Relaxed structures: amorphous Sb12Sn5Te83

A learned potential made each cell by melting and quenching, and DFT then relaxed it at 0 K.

A cell of the glass, with its volume free (Sb12Sn5Te83), relaxed in r2SCAN+rVV10:
100
Lattice="15.2914 0 0 0 15.2914 0 0 0 15.2914" pbc="T T T"
Te 14.138 7.948 0.162
Te 13.588 2.312 0.427
Te 3.217 9.284 0.376
Te 7.854 3.575 0.479
Te 3.286 14.573 0.618
Te 12.838 11.327 0.667
Te 9.431 9.986 1.372
Te 0.503 2.99 1.937
Te 7.191 13.317 1.997
Te 6.824 9.364 2.054
Te 12.339 13.737 2.088
Te 11.911 4.55 2.219
Te 4.669 12.407 2.226
Te 1.83 6.876 2.48
Te 9.566 1.239 2.6
Te 6.835 0.683 3.009
Te 6.506 6.771 2.978
Te 0.906 12.85 2.979
Te 1.218 10.017 3.071
Te 3.804 3.672 3.188
Te 10.558 6.645 3.254
Te 12.578 8.575 3.507
Te 15.17 1.073 3.921
Te 3.69 0.921 3.978
Sb 13.675 11.96 4.136
Te 6.65 3.684 4.301
Te 15.269 5.75 4.25
Te 10.331 14.383 4.288
Te 10.53 10.258 4.717
Te 2.691 13.415 5.322
Te 13.293 2.576 5.398
Te 9.278 3.219 5.517
Te 3.529 6.588 5.635
Te 7.635 7.577 5.574
Sb 2.079 4.115 5.753
Sb 5.677 1.286 6.036
Te 7.947 11.564 5.998
Te 0.235 10.551 6.113
Sn 13.82 7.924 6.254
Te 12.643 13.583 6.301
Te 9.118 0.314 6.742
Te 12.054 5.379 6.718
Te 0.891 15.176 6.666
Sb 5.912 5.336 7.008
Te 4.148 10.052 7.038
Te 11.385 9.351 7.297
Te 4.914 13.977 7.391
Sn 9.713 6.781 7.597
Te 4.175 3.058 7.749
Sb 6.819 9.693 7.84
Te 14.133 2.061 7.993
Te 8.431 4.033 8.141
Te 2.31 7.526 8.052
Te 13.946 11.892 8.142
Sn 8.788 13.143 8.296
Te 0.956 5.041 8.413
Te 1.037 13.691 9.045
Sb 10.737 1.829 9.126
Te 3.399 0.054 9.292
Sb 13.326 5.21 9.411
Te 5.336 6.716 9.528
Te 13.149 8.054 9.666
Te 6.618 11.958 9.847
Te 3.585 10.866 9.934
Te 0.951 9.73 9.969
Te 10.591 11.71 10.05
Te 12.579 15.185 10.16
Te 8.543 0.417 10.424
Te 9.558 7.565 10.393
Te 1.318 2.176 10.939
Te 7.593 5.724 10.896
Te 10.989 4.033 11.056
Te 5.598 2.679 11.423
Sb 3.174 4.155 11.761
Sb 8.387 10.579 11.892
Sb 10.373 14.07 11.934
Te 4.827 0.126 12.163
Sn 13.027 2.159 12.342
Te 14.679 12.883 12.254
Te 14.729 5.167 12.383
Te 6.045 8.806 12.644
Te 3.485 12.21 12.624
Te 0.408 9.107 12.666
Sb 12.773 7.022 13.137
Te 1.739 0.481 13.247
Te 12.377 11.644 13.26
Te 3.267 7.622 13.449
Te 8.406 2.148 13.457
Te 7.993 12.732 13.618
Te 10.875 0.923 14.112
Te 10.052 8.98 14.134
Te 14.424 15.147 14.208
Sn 1.156 11.445 14.314
Sb 5.415 10.923 14.384
Te 5.112 5.697 14.501
Te 3.159 3.67 14.569
Te 11.294 4.918 14.68
Te 8.878 6.196 14.905
Te 5.569 0.42 14.955
Te 0.817 5.86 15.229

A cell of the glass, with its volume free (Sb12Sn5Te83), relaxed in r2SCAN+rVV10:
100
Lattice="15.2919 0 0 0 15.2919 0 0 0 15.2919" pbc="T T T"
Te 5.273 11.216 0.084
Te 9.708 13.292 0.412
Sb 13.422 3.27 0.925
Sn 9.921 5.611 0.911
Te 6.238 14.358 1.275
Te 3.508 14.895 1.313
Te 10.616 10.777 1.388
Te 7.06 3.436 1.545
Te 14.965 8.297 1.606
Te 2.291 9.283 1.675
Te 1.177 12.854 1.675
Te 13.702 11.849 1.805
Sb 1.437 5.227 2.213
Te 11.52 7.733 2.258
Te 15.228 1.807 2.614
Te 3.712 6.959 2.592
Sb 8.321 1.195 2.744
Te 2.823 2.859 2.885
Te 7.319 9.299 2.948
Te 12.583 14.203 2.94
Te 10.675 2.776 3.412
Te 5.382 4.04 3.69
Te 9.273 11.108 3.813
Te 12.804 5.806 3.879
Te 8.844 7.207 4.088
Te 5.13 12.327 4.179
Sb 3.857 14.879 4.458
Te 1.115 13.915 4.553
Te 1.548 9.295 4.835
Sn 14.358 11.257 5.068
Te 6.715 1.509 5.164
Te 14.356 3.007 5.229
Te 0.695 5.567 5.234
Te 11.905 12.74 5.221
Te 11.912 1.181 5.321
Te 4.255 8.323 5.487
Te 10.693 5.035 5.563
Te 12.394 9.293 5.837
Te 8.489 14.623 5.956
Te 6.779 6.339 6.06
Sn 2.751 11.978 6.156
Te 3.164 5.112 6.459
Sb 6.489 12.57 6.932
Te 2.785 2.382 7.019
Te 8.782 10.391 7.088
Te 8.254 3.284 7.341
Te 4.062 14.335 7.38
Te 0.924 8.986 7.669
Te 13.547 7.706 7.829
Te 4.496 10.026 7.77
Te 10.628 6.794 7.921
Te 0.18 11.672 7.864
Te 13.75 4.02 7.981
Te 13.119 14.447 8.582
Te 8.271 0.79 8.704
Te 7.023 6.893 8.712
Sb 11.911 2.001 8.795
Sn 0.426 1.957 9.07
Sn 4.338 3.518 9.247
Te 11.288 10.771 9.167
Sb 10.094 13.468 9.252
Te 9.97 4.489 9.414
Sb 7.345 9.785 9.438
Te 7.292 12.865 9.993
Te 1.423 14.41 10.212
Te 4.969 0.834 10.281
Te 0.854 6.3 10.285
Te 4.357 7.345 10.574
Te 9.772 9.187 10.92
Te 13.651 10.94 10.858
Te 1.92 3.676 11.029
Te 1.612 10.336 11.145
Te 7.326 2.013 11.232
Te 13.387 2.026 11.282
Te 13.615 6.011 11.347
Sb 14.099 14.501 11.326
Te 4.207 11.493 11.364
Te 10.583 14.393 11.878
Sb 5.617 5.359 12.237
Te 8.319 6.54 12.329
Te 2.831 0.849 12.42
Sb 2.246 7.862 12.483
Te 8.728 12.73 13.162
Te 4.957 9.278 13.316
Te 9.225 3.599 13.415
Te 12.766 11.196 13.454
Sb 3.84 13.207 13.815
Te 11.64 4.946 13.861
Te 6.588 0.299 13.986
Te 12.007 8.617 13.963
Te 1.101 12.551 14.03
Te 0.455 0.422 14.147
Te 15.27 3.323 14.054
Te 14.39 7.151 14.072
Te 4.653 2.325 14.254
Te 2.469 4.953 14.553
Te 5.052 6.491 14.751
Te 8.442 7.749 14.804
Te 9.743 1.234 15.044
Te 12.51 0.795 15.193

A cell of the glass, with its volume free (Sb12Sn5Te83), relaxed in r2SCAN+rVV10:
100
Lattice="15.3284 0 0 0 15.3284 0 0 0 15.3284" pbc="T T T"
Te 4.243 8.18 0.289
Sn 9.833 14.852 0.319
Te 2.427 2.317 0.435
Te 2.479 13.211 0.645
Te 5.222 13.602 0.654
Te 8.523 11.354 0.783
Sb 9.473 4.031 1.124
Te 14.23 0.616 1.363
Te 7.386 5.833 1.839
Te 5.139 4.145 1.858
Te 12.539 9.039 1.944
Te 13.416 4.278 2.103
Te 0.761 9.561 2.098
Te 10.024 7.793 2.209
Te 6.082 11.258 2.155
Te 1.835 0.084 2.271
Te 1.278 6.83 2.544
Te 6.042 1.824 2.92
Te 10.312 15.144 3.224
Te 13.948 12.583 3.326
Sb 13.821 6.665 3.695
Te 9.984 12.422 3.697
Sn 13.291 0.043 4.125
Te 5.571 7.868 4.247
Te 1.342 3.598 4.289
Sb 7.258 13.257 4.373
Te 3.33 11.681 4.53
Te 12.36 2.804 4.554
Te 10.765 6.281 4.626
Te 12.639 10.612 4.842
Te 4.29 14.24 5.087
Te 9.394 8.725 5.204
Te 3.041 7.97 5.321
Te 0.698 15.261 5.284
Sb 4.008 4.389 5.386
Te 5.49 1.966 5.706
Sb 0.786 12.341 5.766
Te 14.811 9.191 5.868
Te 0.074 5.385 5.963
Te 6.705 6.017 6.113
Te 7.065 10.983 6.104
Te 9.671 2.931 6.795
Te 12.08 14.896 6.823
Te 7.968 14.707 6.877
Sb 13.59 3.461 7.293
Sb 9.296 12.025 7.513
Te 11.24 5.172 7.566
Te 3.872 9.198 7.716
Sb 5.322 13.691 7.708
Te 13.629 12.892 7.848
Te 1.01 1.314 7.944
Te 9.385 8.825 8.025
Te 12.448 8.514 8.109
Te 3.371 4.513 8.165
Sn 5.051 6.75 8.278
Te 2.188 12.515 8.356
Te 7.589 3.723 8.49
Te 4.471 0.849 8.775
Te 15.187 8.982 8.921
Sb 0.29 14.307 9.413
Te 12.893 1.447 9.713
Te 10.279 0.619 9.943
Te 14.824 4.691 9.922
Te 6.781 1.33 10.248
Te 7.019 7.213 10.205
Te 8.348 12.36 10.172
Te 5.771 10.62 10.592
Te 11.708 7.615 10.75
Te 1.285 2.312 10.869
Sn 13.007 10.966 11.055
Sn 8.853 4.482 11.34
Te 4.363 13.002 11.356
Te 3.159 9.59 11.492
Te 12.946 3.548 11.613
Te 14.275 8.257 11.667
Te 4.01 3.616 11.879
Te 2.936 6.18 11.939
Sb 9.283 9.865 11.937
Te 11.027 13.666 11.945
Te 15.218 12.448 12.345
Te 6.445 14.537 12.322
Te 9.323 1.722 12.456
Te 2.29 15.326 12.486
Sb 5.758 7.157 12.783
Te 6.469 4.428 13.213
Te 13.179 14.881 13.2
Te 11.313 11.033 13.547
Te 7.139 10.623 13.726
Te 4.52 0.782 13.958
Te 0.284 2.54 14.026
Te 10.253 5.329 14.026
Te 8.569 7.686 13.952
Te 3.353 10.393 14.147
Te 14.453 5.134 14.72
Te 12.973 7.942 14.672
Sb 0.245 9.337 14.665
Te 2.047 6.442 14.892
Te 14.605 12.014 15.038
Te 11.956 1.459 15.096
Te 7.993 1.834 15.327

A cell of the glass, with its volume free (Sb12Sn5Te83), relaxed in r2SCAN+rVV10:
100
Lattice="15.2936 0 0 0 15.2936 0 0 0 15.2936" pbc="T T T"
Te 7.013 7.98 0.123
Te 6.642 11.981 0.109
Te 13.776 12.63 0.241
Te 14.388 2.075 0.34
Te 2.107 14.233 0.822
Te 0.57 8.908 0.857
Sb 4.586 0.2 0.972
Te 3.95 2.983 1.015
Te 11.277 0.307 1.219
Te 3.57 6.532 1.224
Te 8.472 0.413 1.425
Sb 12.373 8.113 1.628
Te 10.695 3.312 1.807
Te 10.212 6.189 1.816
Sb 13.646 4.043 2.284
Te 2.936 9.145 2.292
Te 9.727 9.607 2.337
Te 6.069 6.5 2.389
Te 13.856 11.071 2.565
Te 9.748 12.416 2.561
Te 0.461 0.575 2.848
Te 1.015 5.013 3.281
Te 6.016 9.883 3.561
Te 2.605 12.079 3.639
Sn 2.959 2.854 3.846
Te 4.604 0.405 3.902
Te 7.341 3.604 3.976
Te 12.168 12.642 4.161
Te 5.683 12.584 4.302
Te 13.662 2.026 4.381
Te 9 6.7 5.041
Te 10.508 9.065 5.02
Te 4.968 4.604 5.108
Te 13.15 6.339 5.081
Sn 1.926 14.616 5.147
Te 15.093 8.29 5.347
Te 8.304 1.5 5.484
Te 8.305 12.798 5.525
Sb 4.538 8.785 5.677
Sb 15.17 4.219 5.81
Te 14.795 12.976 6.037
Te 2.505 10.742 6.115
Te 1.892 2.076 6.623
Te 11.232 3.981 6.707
Te 2.166 6.089 6.82
Sn 5.607 0.696 7.065
Te 11.119 14.576 7.052
Te 13.567 0.34 7.446
Te 6.507 9.961 7.478
Te 8.269 6.941 7.727
Te 11.491 11.61 7.949
Te 7.317 13.786 7.95
Te 14.396 8.936 7.992
Te 3.076 14.661 7.989
Sb 9.035 2.471 8.184
Te 13.241 3.086 8.347
Te 7.004 4.399 8.383
Sb 4.753 12.074 8.547
Te 0.216 12.47 8.697
Te 2.802 4.452 8.936
Te 11.278 6.378 8.916
Te 14.179 6.441 9.093
Sb 5.233 8.261 9.459
Te 9.546 10.267 9.521
Te 6.333 1.768 9.644
Te 2.916 9.908 9.647
Te 1.323 1.263 10.275
Te 13.012 12.641 10.278
Te 10.166 0.155 10.918
Te 10.19 4.018 10.935
Te 11.048 8.448 10.887
Te 6.316 12.265 11.021
Te 3.204 6.278 11.076
Te 2.201 12.541 11.276
Te 6.938 9.11 11.534
Te 12.815 1.331 11.65
Te 15.215 3.226 11.722
Te 7.449 6.299 11.713
Te 10.319 12.889 11.897
Te 15.171 9.054 12.014
Te 4.059 3.289 12.32
Te 13.908 14.269 12.717
Te 1.766 15.118 12.693
Te 8.895 2.199 12.793
Te 0.93 6.671 12.822
Te 4.567 0.522 12.898
Te 12.192 5.178 13.133
Sb 4.532 12.284 13.255
Te 3.802 9.618 13.696
Sn 5.554 5.742 13.872
Sb 1.205 10.717 13.944
Te 1.845 3.239 14.12
Sb 9.252 6.464 14.244
Te 11.985 8.972 14.262
Sb 11.705 2.533 14.391
Te 9.584 10.349 14.446
Te 7.921 14.207 14.425
Te 7.784 4.08 14.887
Sn 10.89 12.974 14.904
Te 14.015 6.15 15.17

A cell of the glass, with its volume free (Sb12Sn5Te83), relaxed in r2SCAN+rVV10:
100
Lattice="15.2354 0 0 0 15.2354 0 0 0 15.2354" pbc="T T T"
Sb 8.564 5.637 0.142
Te 12.314 12.836 0.105
Te 5.608 13.167 0.142
Te 12.9 2.66 0.224
Te 11.989 8.197 0.371
Te 8.322 12.156 0.375
Te 3.115 8.98 0.53
Te 6.058 9.094 0.553
Te 8.841 1.474 0.924
Sn 5.742 1.014 1.353
Te 2.571 1.719 1.49
Te 6.215 6.514 1.523
Te 14.564 0.453 2.236
Te 0.161 11.527 2.23
Te 14.719 6.347 2.274
Te 1.537 13.881 2.575
Te 11.58 5.468 2.864
Te 4.93 12.492 2.871
Te 12.341 14.171 2.874
Te 3.356 3.92 3.038
Te 11.705 9.731 2.952
Te 2.332 7.812 3.212
Te 6.07 3.3 3.278
Sb 8.853 9.453 3.406
Te 8.926 12.411 3.383
Te 9.113 1.203 3.818
Te 9.042 6.065 4.035
Te 11.804 2.613 4.142
Te 6.189 14.768 4.051
Sb 13.167 7.54 4.276
Te 14.908 3.359 4.354
Te 4.596 9.011 4.358
Te 0.179 10.018 4.684
Te 3.598 0.673 5.009
Te 3.569 11.45 5.438
Te 6.01 6.336 5.476
Te 12.473 0.115 5.623
Te 0.642 1.122 5.793
Te 13.772 12.044 5.828
Te 8.307 9.632 6.159
Sb 6.722 3.71 6.437
Te 9.206 12.392 6.399
Te 14.2 5.092 6.595
Te 9.754 0.251 6.731
Te 9.934 5.866 6.72
Sb 6.244 13.119 6.952
Te 3.15 14.114 7.01
Sb 11.654 3.679 7.146
Te 3.991 3.252 7.194
Te 2.599 5.867 7.469
Te 0.871 8.679 7.545
Te 12.032 8.913 7.606
Te 4.989 7.13 7.94
Te 2.997 10.301 8.134
Te 7.12 0.227 8.298
Te 0.467 2.551 8.359
Sb 13.965 10.939 8.471
Te 13.56 0.009 9.017
Te 13.443 6.982 9.006
Te 7.157 4.66 9.158
Te 11.846 12.981 9.194
Te 5.991 11.755 9.497
Te 8.016 8.387 9.557
Te 11.241 5.126 9.705
Te 1.485 12.29 9.785
Te 2.315 0.991 9.857
Sb 4.982 2.604 9.902
Te 9.223 2.925 9.851
Te 10.597 9.54 10.365
Sb 8.292 13.444 10.473
Te 14.834 4.169 10.908
Te 3.524 4.697 11.124
Te 1.225 7.64 11.13
Sn 12.566 2.323 11.292
Te 4.195 13.566 11.276
Te 14.946 14.062 11.473
Te 4.187 8.028 11.633
Te 13.316 10.07 11.606
Te 6.992 8.924 12.042
Sb 12.215 12.734 12.197
Te 10.165 0.018 12.315
Te 9.524 11.298 12.343
Sb 1.547 2.717 12.377
Sb 1.02 10.417 12.364
Te 6.601 14.487 12.503
Te 7.169 2.624 12.571
Te 7.396 5.459 12.755
Te 12.596 6.734 13.041
Te 3.869 10.362 13.108
Te 14.258 1.123 13.489
Sn 0.175 6.787 13.6
Te 11.47 4.182 13.661
Te 3.005 14.722 13.807
Sn 4.395 5.591 13.939
Te 0.831 12.963 14.027
Te 4.849 2.529 14.192
Te 9.435 8.2 14.567
Te 1.41 4.587 14.778
Te 0.193 9.226 15.002
Sn 10.018 14.386 14.982

A cell of the glass, with its volume free (Sb12Sn5Te83), relaxed in r2SCAN+rVV10:
100
Lattice="15.2401 0 0 0 15.2401 0 0 0 15.2401" pbc="T T T"
Te 2.859 11.356 0.219
Sb 5.873 13.631 0.189
Te 2.452 14.087 0.564
Sn 6.025 2.652 0.702
Te 4.366 5.597 0.804
Te 0.282 10.587 0.891
Te 1.044 3.538 1.045
Te 12.516 2.847 1.174
Te 12.182 11.217 1.157
Sb 6.908 6.962 1.374
Sb 9.031 11.271 1.374
Te 11.461 6.708 1.647
Te 2.953 7.852 1.769
Sb 9.113 0.229 1.993
Te 6.195 10.924 2.299
Te 6.194 0.157 2.436
Te 12.296 0.317 2.468
Te 13.85 8.018 2.937
Te 7.415 4.641 3.142
Te 9.702 8.576 3.34
Te 2.965 13.922 3.366
Te 11.954 4.404 3.717
Te 5.094 8.233 3.684
Te 0.26 12.835 3.701
Te 12.472 12.118 3.801
Te 9.213 12.962 3.848
Sb 4.71 5.102 3.909
Te 3.824 2.315 4.04
Sn 0.072 1.274 4.064
Te 14.726 5.593 4.247
Te 0.952 9.609 4.298
Te 8.974 1.886 4.485
Te 6.485 12.053 4.918
Sn 11.984 9.371 5.159
Te 1.853 7.097 5.369
Te 7.755 8.517 5.444
Te 12.83 2.157 5.479
Te 1.686 3.151 5.725
Te 15.234 14.382 6.121
Te 9.421 14.933 6.098
Te 3.964 11.126 6.355
Sb 6.27 2.468 6.486
Te 3.23 14.44 6.494
Te 5.566 5.335 6.743
Te 6.174 14.509 6.721
Sn 8.631 5.799 6.766
Te 14.614 10.06 6.754
Te 10.016 10.84 6.846
Te 11.684 6.96 6.899
Te 14.242 3.521 7.481
Te 5.419 8.976 7.537
Te 0.527 7.603 7.855
Te 8.709 2.797 8.01
Te 11.94 12.467 7.996
Te 4.334 1.989 8.588
Te 0.551 1.278 8.739
Te 7.074 10.678 8.936
Te 1.741 4.991 8.979
Sb 10.739 8.574 9.009
Sb 3.819 12.837 8.977
Te 11.662 0.977 9.137
Te 13.187 10.357 9.39
Te 8.126 6.804 9.541
Te 1.678 11.155 9.477
Sb 4.508 4.593 9.716
Te 6.56 15.086 9.813
Te 11.995 3.859 9.925
Te 8.796 13.367 9.97
Te 13.948 14.858 10.241
Sb 7.631 4.154 10.545
Te 2.625 15.193 10.631
Te 4.202 8.049 10.7
Te 14.459 7.661 10.854
Te 11.816 6.775 11.081
Sb 10.312 15.201 11.499
Sn 6.234 9.904 11.574
Te 1.169 5.516 11.725
Te 10.095 3.557 11.945
Te 9.077 10.323 12.126
Te 4.838 12.359 12.123
Te 12.241 13.085 12.203
Te 3.612 3.746 12.32
Sb 2.215 11.243 12.34
Te 0.856 13.892 12.337
Te 7.336 1.217 12.352
Te 6.224 5.026 13.187
Te 3.359 8.204 13.347
Te 12.421 10.21 13.29
Te 14.945 9.259 13.635
Te 5.01 0.662 13.773
Te 13.276 1.526 13.832
Te 0.887 1.921 14.11
Te 5.915 9.013 14.426
Te 9.035 8.946 14.49
Te 12.916 5.488 14.56
Te 8.708 5.868 14.557
Te 8.677 13.54 14.754
Te 12.646 14.245 14.946
Te 8.745 2.308 15
Te 0.333 5.989 15.04
